Relaxed structures from a DFT study of Au at the coincidence interface of Cu(111) with N-terminated TiN(111)

They can include metastable forms and reference structures, such as a clean host or a free molecule. Learned potentials proposed many of the starting structures, and made any amorphous part.

A slab (AuCu84N36Ti27), relaxed in r2SCAN with the first 30 atoms held:
148
Lattice="7.5849 4.3791 0 -7.5849 4.3791 0 0 0 34.14" pbc="T T F"
Ti -0.851 1.46 12.562
Ti -3.37 2.925 12.562
Ti 1.687 2.925 12.562
Ti -5.908 4.39 12.562
Ti -0.851 4.39 12.562
Ti 4.206 4.39 12.562
Ti -3.38 5.839 12.562
Ti 1.677 5.839 12.562
Ti -0.842 7.304 12.562
N -5.062 2.925 13.506
N -0.005 2.925 13.506
N 5.052 2.925 13.506
N -0.005 0.006 13.638
N -2.534 1.465 13.649
N 2.523 1.465 13.649
N -2.534 4.385 13.638
N 2.523 4.385 13.638
N -0.005 5.844 13.649
Cu -1.256 0.756 15.253
Cu -2.558 2.927 15.253
Cu 2.499 2.927 15.253
Cu -6.316 5.093 15.253
Cu -3.784 5.134 15.253
Cu -1.259 5.093 15.253
Cu 1.273 5.135 15.253
Cu 3.798 5.093 15.253
Cu -0.029 7.306 15.253
Cu -5.062 2.925 15.401
Cu -0.005 2.925 15.401
Cu 5.052 2.925 15.401
Au -0.005 2.917 4.52
N -0.001 0.012 6.501
N -2.53 1.473 6.501
N 2.515 1.465 6.501
N -5.062 2.925 6.497
N -0.005 2.925 6.475
N 5.051 2.925 6.503
N -2.53 4.378 6.501
N 2.515 4.386 6.501
N -0.001 5.838 6.501
Ti 3.368 2.925 7.329
Ti -4.221 4.382 7.325
Ti 5.893 4.383 7.329
Ti -1.692 5.847 7.329
Ti 3.364 5.848 7.326
Ti 0.841 7.304 7.325
Ti 0.861 1.425 7.357
Ti -1.738 2.925 7.357
Ti 0.861 4.426 7.357
N -0.847 1.468 8.83
N -3.374 2.925 8.821
N 1.678 2.925 8.83
N -5.906 4.387 8.821
N -0.846 4.382 8.83
N 4.208 4.386 8.832
N -3.377 5.844 8.832
N 1.679 5.843 8.821
N -0.847 7.304 8.832
Ti -0.008 0.004 10.005
Ti -2.532 1.461 10.005
Ti 2.526 1.467 10.005
Ti -5.061 2.924 10.001
Ti -0.005 2.924 9.998
Ti 5.052 2.924 9.998
Ti -2.532 4.387 10.005
Ti 2.526 4.381 10.005
Ti -0.008 5.844 10.005
N 0.838 1.464 11.237
N -1.691 2.924 11.236
N 3.367 2.924 11.237
N -4.219 4.384 11.236
N 0.838 4.385 11.236
N 5.894 4.383 11.238
N -1.69 5.844 11.238
N 3.366 5.844 11.236
N 0.839 7.303 11.236
Cu -0.005 0.005 17.307
Cu -2.533 4.385 17.307
Cu 2.523 4.385 17.307
Cu -1.282 2.196 17.353
Cu 1.265 2.184 17.353
Cu 3.775 2.196 17.353
Cu -5.054 4.396 17.353
Cu 0.002 4.396 17.353
Cu 5.059 4.396 17.353
Cu -1.263 6.563 17.354
Cu 1.247 6.575 17.353
Cu 3.793 6.563 17.353
Cu -2.534 1.465 19.422
Cu -0.007 1.46 19.408
Cu 2.523 1.465 19.422
Cu -6.329 3.658 19.407
Cu -3.793 3.656 19.407
Cu -1.273 3.658 19.407
Cu 1.264 3.656 19.407
Cu 3.784 3.658 19.407
Cu 6.32 3.656 19.407
Cu -2.535 5.839 19.408
Cu -0.005 5.844 19.422
Cu 2.522 5.839 19.408
Cu -1.267 0.735 21.479
Cu 1.259 0.735 21.479
Cu -5.06 2.926 21.47
Cu -2.532 2.926 21.479
Cu -0.003 2.926 21.47
Cu 2.525 2.926 21.479
Cu 5.053 2.926 21.47
Cu -3.795 5.115 21.479
Cu -1.269 5.115 21.479
Cu 1.261 5.115 21.479
Cu 3.788 5.114 21.479
Cu -0.003 7.305 21.479
Cu -0.004 0.005 23.543
Cu -3.797 2.196 23.542
Cu -1.267 2.196 23.542
Cu 1.26 2.196 23.542
Cu 3.789 2.196 23.541
Cu -5.061 4.384 23.542
Cu -2.533 4.385 23.543
Cu -0.004 4.384 23.542
Cu 2.524 4.385 23.543
Cu 5.053 4.384 23.542
Cu -1.269 6.575 23.542
Cu 1.261 6.575 23.541
Cu -2.53 1.467 25.601
Cu -0.001 1.467 25.602
Cu 2.527 1.467 25.601
Cu -6.322 3.656 25.602
Cu -3.794 3.656 25.602
Cu -1.265 3.656 25.602
Cu 1.263 3.656 25.602
Cu 3.791 3.656 25.602
Cu 6.319 3.656 25.602
Cu -2.53 5.846 25.602
Cu -0.001 5.846 25.601
Cu 2.527 5.846 25.602
Cu -1.267 0.736 27.642
Cu 1.261 0.736 27.642
Cu -5.059 2.925 27.642
Cu -2.531 2.925 27.642
Cu -0.003 2.925 27.642
Cu 2.525 2.925 27.642
Cu 5.054 2.925 27.643
Cu -3.796 5.115 27.642
Cu -1.267 5.115 27.642
Cu 1.261 5.115 27.642
Cu 3.789 5.115 27.642
Cu -0.003 7.305 27.642

A slab (AuCu84N36Ti27), relaxed in r2SCAN with the first 30 atoms held:
148
Lattice="7.5849 4.3791 0 -7.5849 4.3791 0 0 0 34.14" pbc="T T F"
Ti -0.851 1.46 12.562
Ti -3.37 2.925 12.562
Ti 1.687 2.925 12.562
Ti -5.908 4.39 12.562
Ti -0.851 4.39 12.562
Ti 4.206 4.39 12.562
Ti -3.38 5.839 12.562
Ti 1.677 5.839 12.562
Ti -0.842 7.304 12.562
N -5.062 2.925 13.506
N -0.005 2.925 13.506
N 5.052 2.925 13.506
N -0.005 0.006 13.638
N -2.534 1.465 13.649
N 2.523 1.465 13.649
N -2.534 4.385 13.638
N 2.523 4.385 13.638
N -0.005 5.844 13.649
Cu -1.256 0.756 15.253
Cu -2.558 2.927 15.253
Cu 2.499 2.927 15.253
Cu -6.316 5.093 15.253
Cu -3.784 5.134 15.253
Cu -1.259 5.093 15.253
Cu 1.273 5.135 15.253
Cu 3.798 5.093 15.253
Cu -0.029 7.306 15.253
Cu -5.062 2.925 15.401
Cu -0.005 2.925 15.401
Cu 5.052 2.925 15.401
Au -5.056 5.834 4.52
N -0.002 0.013 6.501
N -2.533 1.465 6.497
N 2.523 1.465 6.475
N -5.057 2.931 6.502
N -0.002 2.918 6.502
N 5.044 2.925 6.502
N -2.541 4.384 6.502
N 2.528 4.378 6.501
N -0.005 5.844 6.503
Ti -1.692 2.922 7.325
Ti 0.837 4.386 7.329
Ti 5.893 4.388 7.325
Ti -1.688 5.844 7.329
Ti 3.37 5.844 7.325
Ti 0.837 7.302 7.329
Ti 0.791 1.465 7.357
Ti 3.39 2.965 7.357
Ti -4.195 4.344 7.357
N -0.847 1.464 8.821
N -3.376 2.926 8.821
N 1.683 2.922 8.83
N -5.903 4.389 8.831
N -0.848 4.385 8.832
N 4.208 4.384 8.821
N -3.38 5.843 8.83
N 1.68 5.843 8.832
N -0.847 7.304 8.832
Ti -0.003 0.001 10.005
Ti -2.533 1.464 9.999
Ti 2.524 1.464 9.996
Ti -5.065 2.923 10.006
Ti -0.003 2.927 10.006
Ti 5.054 2.921 10.006
Ti -2.531 4.387 10.005
Ti 2.52 4.384 10.005
Ti -0.004 5.843 9.996
N 0.837 1.465 11.237
N -1.69 2.924 11.236
N 3.367 2.925 11.236
N -4.218 4.383 11.236
N 0.837 4.384 11.237
N 5.894 4.384 11.236
N -1.69 5.844 11.238
N 3.367 5.844 11.236
N 0.838 7.303 11.237
Cu -0.005 0.006 17.307
Cu -2.533 4.385 17.307
Cu 2.523 4.385 17.307
Cu -1.282 2.196 17.353
Cu 1.265 2.184 17.354
Cu 3.775 2.196 17.353
Cu -5.054 4.396 17.353
Cu 0.002 4.396 17.353
Cu 5.059 4.396 17.353
Cu -1.263 6.564 17.354
Cu 1.247 6.575 17.353
Cu 3.793 6.564 17.354
Cu -2.534 1.466 19.422
Cu -0.007 1.461 19.408
Cu 2.523 1.466 19.423
Cu -6.329 3.658 19.408
Cu -3.793 3.657 19.407
Cu -1.273 3.658 19.408
Cu 1.264 3.657 19.408
Cu 3.784 3.658 19.407
Cu 6.32 3.657 19.408
Cu -2.535 5.84 19.408
Cu -0.006 5.845 19.422
Cu 2.521 5.84 19.408
Cu -1.267 0.736 21.479
Cu 1.259 0.736 21.48
Cu -5.06 2.927 21.471
Cu -2.532 2.927 21.479
Cu -0.004 2.927 21.471
Cu 2.525 2.927 21.479
Cu 5.053 2.927 21.471
Cu -3.796 5.116 21.479
Cu -1.269 5.115 21.48
Cu 1.261 5.116 21.479
Cu 3.787 5.115 21.48
Cu -0.004 7.306 21.479
Cu -0.005 0.007 23.544
Cu -3.797 2.197 23.542
Cu -1.268 2.197 23.542
Cu 1.259 2.197 23.542
Cu 3.789 2.197 23.542
Cu -5.061 4.386 23.542
Cu -2.533 4.386 23.543
Cu -0.004 4.386 23.542
Cu 2.524 4.386 23.543
Cu 5.052 4.386 23.542
Cu -1.269 6.576 23.542
Cu 1.261 6.576 23.542
Cu -2.53 1.468 25.601
Cu -0.002 1.468 25.602
Cu 2.527 1.468 25.601
Cu -6.322 3.658 25.602
Cu -3.794 3.658 25.602
Cu -1.266 3.658 25.602
Cu 1.262 3.658 25.602
Cu 3.791 3.658 25.602
Cu 6.319 3.658 25.602
Cu -2.53 5.847 25.602
Cu -0.002 5.848 25.601
Cu 2.527 5.847 25.602
Cu -1.268 0.737 27.643
Cu 1.261 0.737 27.643
Cu -5.06 2.927 27.643
Cu -2.532 2.927 27.643
Cu -0.003 2.927 27.643
Cu 2.525 2.927 27.643
Cu 5.053 2.927 27.643
Cu -3.796 5.117 27.643
Cu -1.268 5.116 27.643
Cu 1.261 5.117 27.643
Cu 3.789 5.116 27.643
Cu -0.003 7.306 27.643

A slab (AuCu84N36Ti27), relaxed in r2SCAN with the first 30 atoms held:
148
Lattice="7.5849 4.3791 0 -7.5849 4.3791 0 0 0 34.14" pbc="T T F"
Ti -0.851 1.46 12.562
Ti -3.37 2.925 12.562
Ti 1.687 2.925 12.562
Ti -5.908 4.39 12.562
Ti -0.851 4.39 12.562
Ti 4.206 4.39 12.562
Ti -3.38 5.839 12.562
Ti 1.677 5.839 12.562
Ti -0.842 7.304 12.562
N -5.062 2.925 13.506
N -0.005 2.925 13.506
N 5.052 2.925 13.506
N -0.005 0.006 13.638
N -2.534 1.465 13.649
N 2.523 1.465 13.649
N -2.534 4.385 13.638
N 2.523 4.385 13.638
N -0.005 5.844 13.649
Cu -1.256 0.756 15.253
Cu -2.558 2.927 15.253
Cu 2.499 2.927 15.253
Cu -6.316 5.093 15.253
Cu -3.784 5.134 15.253
Cu -1.259 5.093 15.253
Cu 1.273 5.135 15.253
Cu 3.798 5.093 15.253
Cu -0.029 7.306 15.253
Cu -5.062 2.925 15.401
Cu -0.005 2.925 15.401
Cu 5.052 2.925 15.401
Au -1.319 2.33 4.796
N -0.01 0.014 6.507
N -2.527 1.466 6.462
N 2.519 1.462 6.503
N -5.058 2.926 6.494
N -0.008 2.921 6.46
N 5.056 2.927 6.503
N -2.527 4.374 6.515
N 2.521 4.388 6.492
N -0.008 5.841 6.494
Ti 0.852 1.452 7.349
Ti 3.365 2.925 7.322
Ti -4.226 4.385 7.334
Ti 0.844 4.398 7.321
Ti 5.897 4.366 7.349
Ti 3.352 5.845 7.321
Ti -1.688 5.851 7.334
Ti 0.839 7.301 7.321
Ti -1.706 2.948 7.397
N -0.849 1.466 8.836
N -3.371 2.923 8.827
N 1.676 2.926 8.823
N -5.904 4.385 8.826
N -0.848 4.381 8.828
N 4.21 4.39 8.823
N -3.377 5.845 8.834
N 1.68 5.843 8.816
N -0.846 7.303 8.826
Ti -0.005 0.004 10.007
Ti -2.533 1.462 10.007
Ti 2.525 1.467 10
Ti -5.06 2.924 10
Ti -0.003 2.923 10.007
Ti 5.049 2.924 10.001
Ti -2.536 4.388 10.013
Ti 2.525 4.382 9.995
Ti -0.005 5.843 9.999
N 0.839 1.464 11.238
N -1.69 2.925 11.239
N 3.366 2.925 11.235
N -4.22 4.384 11.237
N 0.839 4.385 11.235
N 5.895 4.383 11.237
N -1.689 5.845 11.237
N 3.365 5.844 11.235
N 0.839 7.302 11.235
Cu -0.005 0.006 17.307
Cu -2.533 4.385 17.307
Cu 2.523 4.385 17.307
Cu -1.282 2.196 17.353
Cu 1.265 2.184 17.353
Cu 3.775 2.196 17.353
Cu -5.054 4.396 17.353
Cu 0.002 4.396 17.353
Cu 5.059 4.396 17.353
Cu -1.263 6.563 17.353
Cu 1.247 6.575 17.353
Cu 3.793 6.563 17.353
Cu -2.534 1.466 19.422
Cu -0.007 1.461 19.407
Cu 2.523 1.465 19.422
Cu -6.329 3.658 19.407
Cu -3.793 3.656 19.407
Cu -1.273 3.658 19.407
Cu 1.264 3.656 19.407
Cu 3.784 3.658 19.407
Cu 6.32 3.656 19.407
Cu -2.535 5.84 19.407
Cu -0.005 5.845 19.422
Cu 2.522 5.84 19.407
Cu -1.267 0.736 21.479
Cu 1.259 0.736 21.479
Cu -5.06 2.926 21.47
Cu -2.532 2.927 21.478
Cu -0.003 2.926 21.47
Cu 2.525 2.927 21.478
Cu 5.053 2.926 21.47
Cu -3.795 5.115 21.479
Cu -1.269 5.115 21.479
Cu 1.261 5.115 21.479
Cu 3.788 5.115 21.479
Cu -0.004 7.306 21.478
Cu -0.004 0.006 23.543
Cu -3.797 2.196 23.541
Cu -1.267 2.196 23.541
Cu 1.26 2.196 23.541
Cu 3.789 2.196 23.541
Cu -5.061 4.385 23.541
Cu -2.533 4.385 23.543
Cu -0.004 4.385 23.541
Cu 2.524 4.385 23.543
Cu 5.053 4.385 23.541
Cu -1.269 6.575 23.541
Cu 1.261 6.576 23.541
Cu -2.53 1.468 25.6
Cu -0.001 1.467 25.601
Cu 2.527 1.468 25.6
Cu -6.322 3.657 25.601
Cu -3.794 3.657 25.601
Cu -1.265 3.657 25.601
Cu 1.263 3.657 25.601
Cu 3.791 3.657 25.601
Cu 6.319 3.657 25.601
Cu -2.53 5.847 25.601
Cu -0.001 5.847 25.6
Cu 2.527 5.847 25.601
Cu -1.267 0.737 27.642
Cu 1.261 0.737 27.642
Cu -5.059 2.926 27.642
Cu -2.531 2.926 27.642
Cu -0.003 2.926 27.642
Cu 2.525 2.926 27.642
Cu 5.054 2.926 27.642
Cu -3.796 5.116 27.642
Cu -1.267 5.116 27.642
Cu 1.261 5.116 27.642
Cu 3.789 5.116 27.642
Cu -0.003 7.305 27.642

A slab (AuCu84N36Ti27), relaxed in r2SCAN with the first 30 atoms held:
148
Lattice="7.5849 4.3791 0 -7.5849 4.3791 0 0 0 34.14" pbc="T T F"
Ti -0.851 1.46 12.562
Ti -3.37 2.925 12.562
Ti 1.687 2.925 12.562
Ti -5.908 4.39 12.562
Ti -0.851 4.39 12.562
Ti 4.206 4.39 12.562
Ti -3.38 5.839 12.562
Ti 1.677 5.839 12.562
Ti -0.842 7.304 12.562
N -5.062 2.925 13.506
N -0.005 2.925 13.506
N 5.052 2.925 13.506
N -0.005 0.006 13.638
N -2.534 1.465 13.649
N 2.523 1.465 13.649
N -2.534 4.385 13.638
N 2.523 4.385 13.638
N -0.005 5.844 13.649
Cu -1.256 0.756 15.253
Cu -2.558 2.927 15.253
Cu 2.499 2.927 15.253
Cu -6.316 5.093 15.253
Cu -3.784 5.134 15.253
Cu -1.259 5.093 15.253
Cu 1.273 5.135 15.253
Cu 3.798 5.093 15.253
Cu -0.029 7.306 15.253
Cu -5.062 2.925 15.401
Cu -0.005 2.925 15.401
Cu 5.052 2.925 15.401
Au -4.222 4.382 3.176
Ti -4.22 4.385 5.603
N 2.511 1.485 6.371
N -2.511 4.385 6.371
N 2.511 7.285 6.372
N -0.013 2.912 6.536
N 5.056 2.934 6.518
N 2.539 4.385 6.536
N 7.57 4.385 6.518
N 5.056 5.836 6.518
N -0.013 5.859 6.536
Ti 0.882 1.443 7.294
Ti 3.362 2.875 7.294
Ti -1.733 2.953 7.294
Ti 0.837 4.385 7.33
Ti -1.733 5.817 7.294
Ti 3.363 5.895 7.294
Ti 0.882 7.327 7.295
Ti 5.894 4.385 7.359
N 1.69 2.909 8.826
N -0.866 4.385 8.826
N 1.689 5.859 8.826
N -0.851 1.46 8.867
N -3.351 2.882 8.899
N -5.954 4.385 8.899
N 4.214 4.385 8.867
N -3.352 5.886 8.899
N -0.851 7.309 8.867
Ti -5.05 2.944 9.937
Ti -2.557 4.383 9.934
Ti -5.049 5.822 9.935
Ti -0.005 0.005 10.003
Ti -2.532 1.464 10.003
Ti -0.009 2.916 9.996
Ti 5.052 2.924 10.004
Ti 2.534 4.383 9.995
Ti -0.01 5.852 9.995
N 0.841 1.47 11.238
N -1.687 2.93 11.237
N 3.36 2.925 11.238
N -4.219 4.384 11.223
N 0.838 4.384 11.227
N -1.687 5.839 11.238
N 3.36 5.843 11.238
N 0.84 7.298 11.237
N 5.895 4.385 11.259
Cu -0.004 0.006 17.308
Cu -2.533 4.385 17.308
Cu 2.523 4.385 17.308
Cu -1.281 2.196 17.353
Cu 1.265 2.185 17.353
Cu 3.775 2.196 17.353
Cu -5.054 4.396 17.353
Cu 0.002 4.396 17.353
Cu 5.059 4.396 17.353
Cu -1.263 6.564 17.354
Cu 1.247 6.575 17.353
Cu 3.794 6.564 17.353
Cu -2.533 1.466 19.423
Cu -0.006 1.461 19.408
Cu 2.523 1.466 19.422
Cu -6.329 3.658 19.408
Cu -3.793 3.657 19.407
Cu -1.272 3.658 19.408
Cu 1.264 3.657 19.408
Cu 3.784 3.658 19.408
Cu 6.321 3.657 19.408
Cu -2.535 5.84 19.408
Cu -0.005 5.845 19.422
Cu 2.522 5.84 19.408
Cu -1.267 0.737 21.48
Cu 1.26 0.736 21.48
Cu -5.059 2.927 21.471
Cu -2.532 2.927 21.479
Cu -0.003 2.927 21.471
Cu 2.525 2.927 21.479
Cu 5.054 2.927 21.471
Cu -3.795 5.116 21.479
Cu -1.269 5.116 21.48
Cu 1.262 5.116 21.479
Cu 3.788 5.115 21.48
Cu -0.003 7.306 21.479
Cu -0.004 0.007 23.544
Cu -3.796 2.197 23.542
Cu -1.267 2.197 23.542
Cu 1.26 2.197 23.542
Cu 3.79 2.197 23.542
Cu -5.06 4.386 23.542
Cu -2.532 4.386 23.544
Cu -0.003 4.386 23.542
Cu 2.524 4.386 23.544
Cu 5.053 4.386 23.542
Cu -1.268 6.576 23.542
Cu 1.262 6.576 23.542
Cu -2.529 1.469 25.601
Cu -0.001 1.468 25.602
Cu 2.528 1.469 25.601
Cu -6.321 3.658 25.602
Cu -3.793 3.658 25.602
Cu -1.265 3.658 25.602
Cu 1.263 3.658 25.602
Cu 3.792 3.658 25.602
Cu 6.32 3.658 25.602
Cu -2.529 5.847 25.602
Cu -0.001 5.848 25.601
Cu 2.528 5.848 25.602
Cu -1.267 0.738 27.643
Cu 1.262 0.738 27.643
Cu -5.059 2.927 27.643
Cu -2.531 2.927 27.643
Cu -0.002 2.927 27.643
Cu 2.526 2.927 27.643
Cu 5.054 2.927 27.643
Cu -3.795 5.117 27.643
Cu -1.266 5.117 27.643
Cu 1.262 5.117 27.643
Cu 3.79 5.117 27.643
Cu -0.002 7.306 27.643
